Relaxed crystal structures

LuCl3 (R-3c), relaxed in r2SCAN+rVV10:
{"group": "R-3c", "cell": {"a": 6.381, "c": 17.778}, "sites": [["Lu", "6b", 0, 0, 0], ["Cl", "18e", 0.3346, 0, 0.25]]}

LuBr3 (R-3c), relaxed in r2SCAN+rVV10:
{"group": "R-3c", "cell": {"a": 6.753, "c": 18.703}, "sites": [["Lu", "6b", 0, 0, 0], ["Br", "18e", 0.3314, 0, 0.25]]}

LuF3 (R-3c), relaxed in r2SCAN+rVV10:
{"group": "R-3c", "cell": {"a": 5.416, "c": 15.287}, "sites": [["Lu", "6b", 0, 0, 0], ["F", "18e", 0.3681, 0, 0.25]]}

TlF3 (R-3c), relaxed in r2SCAN+rVV10:
{"group": "R-3c", "cell": {"a": 5.175, "c": 15.574}, "sites": [["Tl", "6b", 0, 0, 0], ["F", "18e", 0.3291, 0, 0.25]]}

BiF3 (R-3c), relaxed in r2SCAN+rVV10:
{"group": "R-3c", "cell": {"a": 5.404, "c": 16.842}, "sites": [["Bi", "6b", 0, 0, 0], ["F", "18e", 0.3404, 0, 0.25]]}
